Crystal record: Rb2PdH2 (I4/mmm)

This crystal was derived from Cs2PdH2 (I4/mmm; itself a constructed crystal) by replacing Cs by Rb.

HSE06: hybrid DFT (VASP), gave the structure
r2SCAN: meta-GGA DFT (VASP), relaxed for itself
RPA@r2SCAN: random-phase approximation (VASP), at the HSE06 geometry
PET-OMat-S: machine-learned potential, relaxed for itself

Computing times, on virtual CPUs of a shared Intel Xeon server
Method | k-points | One run
HSE06 (VASP) | 6×6×6 | not given
r2SCAN (VASP) | 6×6×6 | not given
MS2 (GPAW) | 6×6×6 | 2.7 min on 2 CPUs
TM (VASP) | 6×6×6 | not given
sX-LDA (VASP) | 4×4×4 | not given
RPA@r2SCAN (VASP) | n/a | not given
PET-OMat-S | n/a | under 1 s on 1 CPU
One run is the wall time to compute the 5-atom cell from scratch, at fixed geometry with those k-points, plus any analysis of its bands, orbitals and charges, which differs between methods. Semilocal runs correct the energies, forces and stresses of sX-LDA (VASP) for a coarse k-mesh, and a single run's time leaves them out. The RPA's time for a cell covers about twenty starts of its program, on the primitive cell and several k-meshes, which count as one run.

The RPA's numerical error is about 5 meV per atom in a crystal with a clear gap and 15 in one without, or at times three times that, so it doesn't resolve smaller differences.

Tetragonal, I4/mmm (No. 139), with a = 4.344 Å, c = 12.875 Å
H 4e (0, 0, 0.1320)
Pd 2a (0, 0, 0)
Rb 4e (0, 0, 0.3638)

Property | Method and value
Band gap (eV) | HSE06 gives 1.72, r2SCAN gives 1.34
Formation energy (eV/atom) | HSE06 gives −0.309, r2SCAN gives −0.295, RPA@r2SCAN gives −0.279, PET-OMat-S gives −0.241
Volume per atom (Å³) | HSE06 gives 24.29, r2SCAN gives 23.69, PET-OMat-S gives 24.50
Bulk modulus (GPa) | PET-OMat-S gives 14
Harmonic-mean electron mass (m_e) | r2SCAN gives 0.358
Harmonic-mean hole mass (m_e) | r2SCAN gives 1.89
Shear modulus (GPa) | PET-OMat-S gives 8

In HSE06 the gap is indirect; the valence edge is mainly Pd d and Pd s. The hybrid sX-LDA in the program VASP disagrees on the harmonic-mean hole mass, giving 2.80 m_e. Local-orbital LDA in the program SIESTA disagrees on the volume per atom, giving 21.16 Å³.

At 0 K, PBEsol in the program Quantum ESPRESSO finds no imaginary vibration at the zone centre.